Relaxed structures: amorphous Be0.9Y0.1O1.05 on 4H-SiC

The learned potential PET-MAD made the insulator by melting and quenching. DFT then relaxed each cell, the stacks only partly.

A periodic stack with two interfaces, and hydrogen caps where the channel is cut (Be59C120H24O80Si120Y6), relaxed in r2SCAN:
409
Lattice="9.2284 5.328 0 -9.2284 5.328 0 0 0 43.9083" pbc="T T T"
Si -4.657 2.702 0.014
Si 4.612 2.667 0.011
Si 3.079 5.282 0.014
Si -6.149 5.332 0.061
Si 6.143 5.395 0.058
C -3.09 1.833 0.629
C 0.001 1.81 0.593
C 1.545 4.423 0.608
C -4.61 4.458 0.637
C -1.519 4.455 0.624
C 7.707 4.481 0.563
C -6.138 7.107 0.648
C -3.092 7.101 0.606
C -0.034 7.139 0.555
C 3.047 7.084 0.591
C -7.69 4.439 0.655
C 4.634 4.443 0.658
Si -3.08 1.792 2.516
Si 0.001 1.786 2.5
Si -4.61 4.443 2.516
Si -1.534 4.44 2.499
Si 1.539 4.432 2.504
Si 4.618 4.438 2.528
Si 7.698 4.446 2.495
Si -6.146 7.104 2.526
Si -3.079 7.1 2.503
Si -0.008 7.113 2.482
Si 3.068 7.098 2.5
Si 1.536 9.763 2.522
C -1.538 0.888 3.142
C 1.538 0.888 3.142
C -6.152 3.552 3.142
C -3.076 3.552 3.142
C 0 3.552 3.142
C 3.076 3.552 3.142
C 6.152 3.552 3.142
C -4.614 6.216 3.142
C -1.538 6.216 3.142
C 1.538 6.216 3.142
C 4.614 6.216 3.142
C 0 8.88 3.142
Si -1.538 0.888 5.036
Si 1.538 0.888 5.036
Si -6.152 3.552 5.036
Si -3.076 3.552 5.036
Si 0 3.552 5.036
Si 3.076 3.552 5.036
Si 6.152 3.552 5.036
Si -4.614 6.216 5.036
Si -1.538 6.216 5.036
Si 1.538 6.216 5.036
Si 4.614 6.216 5.036
Si 0 8.88 5.036
C -3.076 1.776 5.666
C 0 1.776 5.666
C 3.076 1.776 5.666
C -7.69 4.44 5.666
C -4.614 4.44 5.666
C -1.538 4.44 5.666
C 1.538 4.44 5.666
C 4.614 4.44 5.666
C 7.69 4.44 5.666
C -3.076 7.104 5.666
C 0 7.104 5.666
C 3.076 7.104 5.666
Si -3.076 1.776 7.554
Si 0 1.776 7.554
Si 3.076 1.776 7.554
Si -7.69 4.44 7.554
Si -4.614 4.44 7.554
Si -1.538 4.44 7.554
Si 1.538 4.44 7.554
Si 4.614 4.44 7.554
Si 7.69 4.44 7.554
Si -3.076 7.104 7.554
Si 0 7.104 7.554
Si 3.076 7.104 7.554
C 0 0 8.178
C -4.614 2.664 8.178
C -1.538 2.664 8.178
C 1.538 2.664 8.178
C 4.614 2.664 8.178
C -6.152 5.328 8.178
C -3.076 5.328 8.178
C 0 5.328 8.178
C 3.076 5.328 8.178
C 6.152 5.328 8.178
C -1.538 7.992 8.178
C 1.538 7.992 8.178
Si 0 0 10.071
Si -4.614 2.664 10.071
Si -1.538 2.664 10.071
Si 1.538 2.664 10.071
Si 4.614 2.664 10.071
Si -6.152 5.328 10.071
Si -3.076 5.328 10.071
Si 0 5.328 10.071
Si 3.076 5.328 10.071
Si 6.152 5.328 10.071
Si -1.538 7.992 10.071
Si 1.538 7.992 10.071
C -3.076 1.776 10.702
C 0 1.776 10.702
C 3.076 1.776 10.702
C -7.69 4.44 10.702
C -4.614 4.44 10.702
C -1.538 4.44 10.702
C 1.538 4.44 10.702
C 4.614 4.44 10.702
C 7.69 4.44 10.702
C -3.076 7.104 10.702
C 0 7.104 10.702
C 3.076 7.104 10.702
H -3.076 1.776 11.772
H 0 1.776 11.772
H 3.076 1.776 11.772
H -7.69 4.44 11.772
H -4.614 4.44 11.772
H -1.538 4.44 11.772
H 1.538 4.44 11.772
H 4.614 4.44 11.772
H 7.69 4.44 11.772
H -3.076 7.104 11.772
H 0 7.104 11.772
H 3.076 7.104 11.772
H -3.076 1.776 15.632
H 0 1.776 15.632
H 3.076 1.776 15.632
H -7.69 4.44 15.632
H -4.614 4.44 15.632
H -1.538 4.44 15.632
H 1.538 4.44 15.632
H 4.614 4.44 15.632
H 7.69 4.44 15.632
H -3.076 7.104 15.632
H 0 7.104 15.632
H 3.076 7.104 15.632
C -3.076 1.776 16.702
C 0 1.776 16.702
C 3.076 1.776 16.702
C -7.69 4.44 16.702
C -4.614 4.44 16.702
C -1.538 4.44 16.702
C 1.538 4.44 16.702
C 4.614 4.44 16.702
C 7.69 4.44 16.702
C -3.076 7.104 16.702
C 0 7.104 16.702
C 3.076 7.104 16.702
Si 0 0 17.333
Si -4.614 2.664 17.333
Si -1.538 2.664 17.333
Si 1.538 2.664 17.333
Si 4.614 2.664 17.333
Si -6.152 5.328 17.333
Si -3.076 5.328 17.333
Si 0 5.328 17.333
Si 3.076 5.328 17.333
Si 6.152 5.328 17.333
Si -1.538 7.992 17.333
Si 1.538 7.992 17.333
C 0 0 19.227
C -4.614 2.664 19.227
C -1.538 2.664 19.227
C 1.538 2.664 19.227
C 4.614 2.664 19.227
C -6.152 5.328 19.227
C -3.076 5.328 19.227
C 0 5.328 19.227
C 3.076 5.328 19.227
C 6.152 5.328 19.227
C -1.538 7.992 19.227
C 1.538 7.992 19.227
Si -3.076 1.776 19.85
Si 0 1.776 19.85
Si 3.076 1.776 19.85
Si -7.69 4.44 19.85
Si -4.614 4.44 19.85
Si -1.538 4.44 19.85
Si 1.538 4.44 19.85
Si 4.614 4.44 19.85
Si 7.69 4.44 19.85
Si -3.076 7.104 19.85
Si 0 7.104 19.85
Si 3.076 7.104 19.85
C -3.076 1.776 21.738
C 0 1.776 21.738
C 3.076 1.776 21.738
C -7.69 4.44 21.738
C -4.614 4.44 21.738
C -1.538 4.44 21.738
C 1.538 4.44 21.738
C 4.614 4.44 21.738
C 7.69 4.44 21.738
C -3.076 7.104 21.738
C 0 7.104 21.738
C 3.076 7.104 21.738
Si -1.538 0.888 22.369
Si 1.538 0.888 22.369
Si -6.152 3.552 22.369
Si -3.076 3.552 22.369
Si 0 3.552 22.369
Si 3.076 3.552 22.369
Si 6.152 3.552 22.369
Si -4.614 6.216 22.369
Si -1.538 6.216 22.369
Si 1.538 6.216 22.369
Si 4.614 6.216 22.369
Si 0 8.88 22.369
C -1.538 0.888 24.262
C 1.538 0.888 24.262
C -6.152 3.552 24.262
C -3.076 3.552 24.262
C 0 3.552 24.262
C 3.076 3.552 24.262
C 6.152 3.552 24.262
C -4.614 6.216 24.262
C -1.538 6.216 24.262
C 1.538 6.216 24.262
C 4.614 6.216 24.262
C 0 8.88 24.262
Si -3.07 1.779 24.882
Si 0 1.78 24.904
Si -4.614 4.431 24.884
Si -1.547 4.438 24.923
Si 1.544 4.445 24.889
Si 4.615 4.44 24.921
Si -6.153 7.089 24.91
Si -3.087 7.095 24.906
Si 0.002 7.102 24.855
Si 3.073 7.099 24.924
Si -1.534 9.764 24.867
Si 1.539 9.759 24.868
C -3.051 1.766 26.748
C -4.62 4.394 26.743
C -0.003 7.086 26.705
C -1.515 9.742 26.739
C 1.533 9.73 26.73
C 0.009 1.778 26.821
C 1.553 4.45 26.773
C -6.164 7.051 26.831
C -3.105 7.081 26.814
C -1.555 4.438 26.856
C 4.63 4.431 26.867
C 3.07 7.085 26.877
Si -0.002 5.343 27.349
Si -1.534 7.953 27.313
Si 0.035 10.63 27.346
Si 1.548 2.684 27.395
Si -6.161 5.216 27.399
Si 6.22 5.333 27.36
Si 1.488 7.973 27.414
Si 4.653 7.96 27.4
Si -1.531 2.656 27.482
Si -3.15 5.294 27.499
Si 3.087 5.308 27.516
Si -4.639 7.955 27.462
O -1.431 7.842 28.946
O -4.348 2.642 29.043
O 1.686 2.958 29.026
O -6.229 4.826 29.017
O 0.178 5.521 28.997
O 6.512 5.494 28.988
O 0.109 10.512 28.995
O -1.623 2.556 29.119
O 4.448 2.598 29.124
O -3.484 5.227 29.086
O 1.2 8.052 29.055
O 2.986 5.193 29.207
Be -3.017 1.833 29.641
Be 1.415 4.561 29.634
Be -0.102 7.131 29.619
Be -4.669 4.225 29.66
Be 7.944 5.218 29.691
Be 1.523 9.592 29.659
Be 3 2.513 29.8
Be 3.845 5.295 30.631
Y -2.898 8.089 30.568
Be -1.382 2.579 30.969
Be -0.552 5.143 30.978
O 0.886 4.537 31.101
O 7.836 4.562 31.071
O -0.735 6.759 31.126
O -2.692 1.636 31.157
O -4.812 4.124 31.236
O 1.472 9.668 31.211
O 2.769 2.286 31.278
O 5.141 4.58 31.262
O -1.678 4.194 31.462
O -0.143 1.884 31.69
Be -3.607 4.939 31.849
Be 6.459 5.487 31.755
O 3.032 5.8 31.808
O -3.887 6.526 31.844
Be 0.051 9.865 31.784
Be 1.33 2.255 31.994
Be -6.317 4.378 31.966
Be 1.722 5.159 32.185
Be -5.46 6.835 32.199
Be -0.779 7.265 32.619
Be -4.407 3.183 32.852
Be -1.825 4.061 33.038
O -6.21 5.688 32.98
O -2.168 7.914 33.141
Be -3.585 7.31 33.188
O -3.325 4.269 33.281
O 3.213 8.749 33.273
O -0.176 9.745 33.34
Y 4.094 4.773 33.444
O 6.58 5.272 33.415
O 0.428 7.225 33.545
O 1.47 2.176 33.627
O 4.84 7.074 33.551
O 4.238 2.459 33.678
O 1.7 4.715 33.668
Y -0.661 1.315 33.829
Be 3.392 7.408 33.925
Be -1.751 9.337 33.889
O -0.69 3.782 34.075
Be -6.359 6.844 34.123
Be 0.709 8.652 34.071
Be -6.398 4.631 34.241
Be 0.982 3.507 34.334
Be 1.166 6.092 34.467
Be 5.835 6.349 34.588
O 2.596 6.593 34.868
O -2.263 1.89 35.205
O 1.679 9.16 35.162
Be -0.779 4.621 35.415
O -6.285 5.87 35.442
O 4.8 5.52 35.545
O -1.641 9.294 35.506
O 0.191 5.75 35.682
O 0.218 0.574 35.949
O 1.05 3.085 36.001
Be -7.62 5.121 36.028
Be -2.743 3.011 36.096
Be 3.247 6.002 36.121
O -2.04 4.434 36.323
Be 8.364 4.876 36.436
Be -2.448 8.318 36.4
Be -0.295 6.892 36.567
Be 0.232 1.968 36.669
Be -2.803 5.779 36.677
O -1.839 6.961 36.748
Be 2.339 3.248 36.833
O 5.361 3.213 36.878
Be 4.791 4.644 36.88
O 3.019 4.595 36.973
Be -5.793 5.675 36.998
Be 2.126 8.312 36.996
O -4.231 5.909 37.233
O 3.199 7.151 37.322
O 0.598 7.934 37.267
O -3.555 2.816 37.357
Be -4.638 7.392 37.426
O -6.87 4.575 37.58
Be 4.742 7.022 37.585
O 3.01 2.028 37.715
O -0.561 2.129 37.962
O -0.913 10.079 38
O 5.156 5.59 38.12
Be 0.125 8.94 38.304
Be -1.104 0.855 38.591
Y -1.972 3.681 38.612
Y 2.87 5.465 39.107
Be 2.605 2.052 39.315
Be -7.036 4.585 39.372
Be 5.758 5.384 39.567
O 0.696 9.036 39.734
O 7.304 6.286 39.919
O 2.87 3.418 40.007
O -7.15 6.086 39.994
O 1.181 6.397 40.083
O 6.064 3.949 40.219
O -1.187 4.854 40.2
O 3.082 8.719 40.215
O -3.198 3.188 40.384
O 4.557 6.333 40.358
Be 1.531 7.86 40.553
Be 4.537 7.99 40.659
Be 0.047 5.568 40.82
Y -1.064 9.749 40.896
Be -2.348 2.008 41.06
Be -2.238 4.304 41.327
Be -3.343 8.398 41.462
Be 3.045 3.38 41.587
Be -7.431 6.208 41.598
Be 4.591 5.659 41.724
Be -6.234 3.72 41.801
O 0.26 0.195 42.246
O -1.641 2.765 42.219
O 4.559 2.772 42.236
O -1.902 8.178 42.217
O 1.611 8.195 42.203
O 1.845 2.464 42.251
O 3.258 5.031 42.266
O -6.292 5.241 42.321
O -2.986 5.254 42.263
O 0.154 5.369 42.298
O 6.025 5.574 42.327
O 4.298 8.133 42.295
Si 0.06 0.051 43.896
Si 1.569 2.647 43.891
Si -1.545 2.708 43.871
Si -3.056 5.319 43.86
Si 0.015 5.34 43.87
Si -1.606 8.015 43.864
Si 1.513 8.008 43.854

A periodic stack with two interfaces, and hydrogen caps where the channel is cut (Be59C120H24O80Si120Y6), relaxed in r2SCAN:
409
Lattice="9.2284 5.328 0 -9.2284 5.328 0 0 0 43.8278" pbc="T T T"
Si -1.55 2.608 0.018
Si 4.567 2.704 0.007
Si -3.099 5.342 0.029
Si 0.011 5.327 0.049
Si -6.124 5.373 -0.003
Si -1.55 7.95 0.018
Si 1.501 8 0.015
Si 1.519 2.657 0.055
C 7.662 4.442 0.5
C 3.074 7.115 0.532
C -4.622 4.44 0.624
C -1.548 4.423 0.581
C 1.526 4.431 0.648
C -7.678 4.455 0.592
C 4.591 4.459 0.625
C -3.111 7.124 0.629
C 6.134 7.092 0.628
C -0.006 1.762 0.655
C 3.063 1.796 0.664
C -0.015 7.101 0.688
Si 0 1.771 2.526
Si 3.075 1.78 2.53
Si -7.686 4.444 2.499
Si -4.617 4.436 2.51
Si -1.54 4.433 2.502
Si 1.54 4.437 2.524
Si 4.613 4.445 2.504
Si 7.681 4.442 2.469
Si -3.085 7.111 2.517
Si -0.003 7.103 2.539
Si 3.08 7.105 2.476
Si 6.146 7.097 2.506
C -1.538 0.888 3.142
C 1.538 0.888 3.142
C -6.152 3.552 3.142
C -3.076 3.552 3.142
C 0 3.552 3.142
C 3.076 3.552 3.142
C 6.152 3.552 3.142
C -4.614 6.216 3.142
C -1.538 6.216 3.142
C 1.538 6.216 3.142
C 4.614 6.216 3.142
C 0 8.88 3.142
Si -1.538 0.888 5.036
Si 1.538 0.888 5.036
Si -6.152 3.552 5.036
Si -3.076 3.552 5.036
Si 0 3.552 5.036
Si 3.076 3.552 5.036
Si 6.152 3.552 5.036
Si -4.614 6.216 5.036
Si -1.538 6.216 5.036
Si 1.538 6.216 5.036
Si 4.614 6.216 5.036
Si 0 8.88 5.036
C -3.076 1.776 5.666
C 0 1.776 5.666
C 3.076 1.776 5.666
C -7.69 4.44 5.666
C -4.614 4.44 5.666
C -1.538 4.44 5.666
C 1.538 4.44 5.666
C 4.614 4.44 5.666
C 7.69 4.44 5.666
C -3.076 7.104 5.666
C 0 7.104 5.666
C 3.076 7.104 5.666
Si -3.076 1.776 7.554
Si 0 1.776 7.554
Si 3.076 1.776 7.554
Si -7.69 4.44 7.554
Si -4.614 4.44 7.554
Si -1.538 4.44 7.554
Si 1.538 4.44 7.554
Si 4.614 4.44 7.554
Si 7.69 4.44 7.554
Si -3.076 7.104 7.554
Si 0 7.104 7.554
Si 3.076 7.104 7.554
C 0 0 8.178
C -4.614 2.664 8.178
C -1.538 2.664 8.178
C 1.538 2.664 8.178
C 4.614 2.664 8.178
C -6.152 5.328 8.178
C -3.076 5.328 8.178
C 0 5.328 8.178
C 3.076 5.328 8.178
C 6.152 5.328 8.178
C -1.538 7.992 8.178
C 1.538 7.992 8.178
Si 0 0 10.071
Si -4.614 2.664 10.071
Si -1.538 2.664 10.071
Si 1.538 2.664 10.071
Si 4.614 2.664 10.071
Si -6.152 5.328 10.071
Si -3.076 5.328 10.071
Si 0 5.328 10.071
Si 3.076 5.328 10.071
Si 6.152 5.328 10.071
Si -1.538 7.992 10.071
Si 1.538 7.992 10.071
C -3.076 1.776 10.702
C 0 1.776 10.702
C 3.076 1.776 10.702
C -7.69 4.44 10.702
C -4.614 4.44 10.702
C -1.538 4.44 10.702
C 1.538 4.44 10.702
C 4.614 4.44 10.702
C 7.69 4.44 10.702
C -3.076 7.104 10.702
C 0 7.104 10.702
C 3.076 7.104 10.702
H -3.076 1.776 11.772
H 0 1.776 11.772
H 3.076 1.776 11.772
H -7.69 4.44 11.772
H -4.614 4.44 11.772
H -1.538 4.44 11.772
H 1.538 4.44 11.772
H 4.614 4.44 11.772
H 7.69 4.44 11.772
H -3.076 7.104 11.772
H 0 7.104 11.772
H 3.076 7.104 11.772
H -3.076 1.776 15.632
H 0 1.776 15.632
H 3.076 1.776 15.632
H -7.69 4.44 15.632
H -4.614 4.44 15.632
H -1.538 4.44 15.632
H 1.538 4.44 15.632
H 4.614 4.44 15.632
H 7.69 4.44 15.632
H -3.076 7.104 15.632
H 0 7.104 15.632
H 3.076 7.104 15.632
C -3.076 1.776 16.702
C 0 1.776 16.702
C 3.076 1.776 16.702
C -7.69 4.44 16.702
C -4.614 4.44 16.702
C -1.538 4.44 16.702
C 1.538 4.44 16.702
C 4.614 4.44 16.702
C 7.69 4.44 16.702
C -3.076 7.104 16.702
C 0 7.104 16.702
C 3.076 7.104 16.702
Si 0 0 17.333
Si -4.614 2.664 17.333
Si -1.538 2.664 17.333
Si 1.538 2.664 17.333
Si 4.614 2.664 17.333
Si -6.152 5.328 17.333
Si -3.076 5.328 17.333
Si 0 5.328 17.333
Si 3.076 5.328 17.333
Si 6.152 5.328 17.333
Si -1.538 7.992 17.333
Si 1.538 7.992 17.333
C 0 0 19.227
C -4.614 2.664 19.227
C -1.538 2.664 19.227
C 1.538 2.664 19.227
C 4.614 2.664 19.227
C -6.152 5.328 19.227
C -3.076 5.328 19.227
C 0 5.328 19.227
C 3.076 5.328 19.227
C 6.152 5.328 19.227
C -1.538 7.992 19.227
C 1.538 7.992 19.227
Si -3.076 1.776 19.85
Si 0 1.776 19.85
Si 3.076 1.776 19.85
Si -7.69 4.44 19.85
Si -4.614 4.44 19.85
Si -1.538 4.44 19.85
Si 1.538 4.44 19.85
Si 4.614 4.44 19.85
Si 7.69 4.44 19.85
Si -3.076 7.104 19.85
Si 0 7.104 19.85
Si 3.076 7.104 19.85
C -3.076 1.776 21.738
C 0 1.776 21.738
C 3.076 1.776 21.738
C -7.69 4.44 21.738
C -4.614 4.44 21.738
C -1.538 4.44 21.738
C 1.538 4.44 21.738
C 4.614 4.44 21.738
C 7.69 4.44 21.738
C -3.076 7.104 21.738
C 0 7.104 21.738
C 3.076 7.104 21.738
Si -1.538 0.888 22.369
Si 1.538 0.888 22.369
Si -6.152 3.552 22.369
Si -3.076 3.552 22.369
Si 0 3.552 22.369
Si 3.076 3.552 22.369
Si 6.152 3.552 22.369
Si -4.614 6.216 22.369
Si -1.538 6.216 22.369
Si 1.538 6.216 22.369
Si 4.614 6.216 22.369
Si 0 8.88 22.369
C -1.538 0.888 24.262
C 1.538 0.888 24.262
C -6.152 3.552 24.262
C -3.076 3.552 24.262
C 0 3.552 24.262
C 3.076 3.552 24.262
C 6.152 3.552 24.262
C -4.614 6.216 24.262
C -1.538 6.216 24.262
C 1.538 6.216 24.262
C 4.614 6.216 24.262
C 0 8.88 24.262
Si -3.062 1.771 24.894
Si 0.012 1.771 24.886
Si -4.612 4.45 24.882
Si -1.537 4.438 24.909
Si 1.53 4.431 24.892
Si 4.622 4.443 24.87
Si 7.679 4.437 24.939
Si -6.152 7.094 24.899
Si -3.078 7.102 24.918
Si -0.008 7.105 24.909
Si 3.088 7.108 24.854
Si 1.539 9.765 24.883
C 4.621 4.454 26.732
C 3.126 7.119 26.712
C 0.051 1.745 26.754
C -3.024 1.781 26.785
C -1.528 4.435 26.809
C 1.532 4.423 26.782
C -4.605 4.467 26.767
C -6.143 7.071 26.806
C -3.091 7.101 26.84
C -0.008 7.108 26.812
C 1.542 9.739 26.771
C 7.658 4.432 26.909
Si -4.547 2.704 27.333
Si 3.07 5.344 27.274
Si 1.576 7.949 27.323
Si -1.446 2.649 27.413
Si 1.568 2.645 27.439
Si 4.582 2.698 27.387
Si -6.16 5.284 27.416
Si -3.065 5.314 27.441
Si 0.017 10.628 27.412
Si 0.009 5.329 27.456
Si 6.092 5.373 27.479
Si -1.564 7.961 27.536
O -4.316 2.87 28.94
O 3.106 5.425 28.9
O -1.088 2.539 28.998
O 4.35 2.99 28.995
O 1.82 7.885 28.965
O 1.612 2.506 29.106
O -6.246 5.056 29.09
O -9.097 5.34 29.056
O -3.045 5.294 29.126
O 0.006 5.416 29.054
O 5.732 5.501 29.151
O -1.702 7.818 29.181
Be 0.252 1.579 29.588
Be 4.361 4.557 29.57
Be 2.128 9.192 29.738
Be 2.562 6.626 29.804
Be -2.173 6.463 29.92
Be 3.093 2.75 30.029
Be -3.67 3.962 30.021
Be 5.295 7.009 29.971
Be 0.403 5.146 30.48
Be -5.586 5.576 30.47
Be -1.24 2.768 30.61
O -2.88 2.65 30.848
O 3.874 6.928 30.785
O -0.335 1.488 31.029
O 3.698 4.214 30.977
O -6.052 6.887 31.027
Y -1.137 9.794 31.012
O 1.59 6.126 31.077
O -4.703 4.512 31.15
O 2.105 8.837 31.237
O -0.428 4.087 31.285
O -2.072 6.185 31.419
Be 1.131 7.63 31.54
Be 3.232 5.657 31.64
Be 3.629 8.423 31.585
O -0.258 7.992 31.968
O 6.238 4.457 32.072
Be -1.636 4.848 32.172
Be 4.706 4.095 32.293
Be -3.267 2.631 32.411
Be 2.884 1.918 32.47
Be -1.107 6.832 32.457
Be -0.041 1.488 32.574
O -4.889 2.926 32.981
O -2.699 4.029 33.032
Be 0.212 4.024 33.007
Be -4.234 4.458 32.981
O 8.707 5.322 33.031
O 3.825 5.488 33.105
O 1.6 1.36 33.217
O -0.47 5.506 33.233
O 3.912 2.874 33.253
O -0.509 2.7 33.414
Be 6.888 5.266 33.364
O 6.312 6.815 33.453
Be -8.318 5.267 33.688
Be 4.612 6.824 33.825
O 1.581 3.923 33.985
Be 3.178 4.332 34.027
Be -1.903 2.705 34.065
O -4.717 5.564 34.124
Be -5.092 7.159 34.46
Be 1.594 2.318 34.583
O -1.972 6.899 34.572
O 6.735 4.425 34.661
O -7.469 4.503 34.671
Be -0.749 5.97 34.679
Be -5.98 4.799 34.952
Be -3.307 6.147 35.121
Be -2.502 8.3 35.181
Be 0.913 4.157 35.41
O 4.301 6.965 35.383
O 2.884 1.845 35.453
O 3.579 4.423 35.547
O -1.804 2.952 35.59
Be 7.725 4.8 35.727
O -3.954 7.639 35.658
O 0.123 5.39 35.816
O -0.491 0.524 36.038
O 0.82 2.798 36.153
Be 3.879 3.056 36.204
Be 4.023 5.706 36.189
O -5.646 4.13 36.333
Be -0.704 2.07 36.381
Be -2.678 3.787 36.418
O -3.167 5.251 36.398
Be 4.321 8.068 36.407
O -1.417 8.84 36.681
Y 1.074 9.655 36.834
Be 2.093 2.069 36.952
Be -4.491 4.713 37.262
Be 0.056 5.45 37.333
O -3.715 3.105 37.442
O 3.452 2.854 37.694
O 3.897 5.956 37.752
O -7.617 6.245 37.949
Y -3.121 7.17 37.915
O 1.582 7.727 37.943
O -1.243 2.123 38.038
O -0.974 6.351 38.043
Be 2.417 6.376 38.006
Be -1.716 9.658 38.031
Be -2.766 2.327 38.418
O 6.022 4.187 38.379
O 1.284 5.354 38.379
O -4.756 5.623 38.461
Be 4.652 4.87 38.647
Be -0.014 1.121 38.714
Be 0.476 6.898 38.693
O -0.437 10.167 38.789
Be -6.354 5.899 39.012
Be 3.489 2.981 39.212
Be -1.234 5.879 39.577
Be -1.17 2.905 39.654
O -6.552 4.507 39.814
O 3.873 4.32 39.914
O -0.833 4.402 39.865
O -2.849 2.503 39.958
O -2.668 6.461 39.995
O 3.039 1.828 40.065
O 0.062 1.973 40.102
O 0.061 7.044 40.17
Y 0.781 9.354 40.506
Y 1.22 4.333 40.593
Y -4.464 4.578 40.58
Be -3.028 1.934 41.471
Be 4.318 4.477 41.487
Be -2.536 6.702 41.484
Be -0.033 1.665 41.615
Be 3.097 1.799 41.612
Be 0.038 6.973 41.722
O 0.11 0.145 42.14
O -4.286 2.792 42.135
O 5.751 5.482 42.072
O -1.508 2.284 42.218
O 1.476 2.538 42.211
O 4.37 2.824 42.179
O 3.002 5.126 42.154
O -3.139 5.487 42.227
O 0.153 5.466 42.248
O -5.961 5.619 42.209
O -1.483 7.635 42.201
O 1.207 7.981 42.232
Si 6.07 5.351 43.71
Si -4.579 2.686 43.765
Si -9.218 5.332 43.789
Si 3.039 5.311 43.78
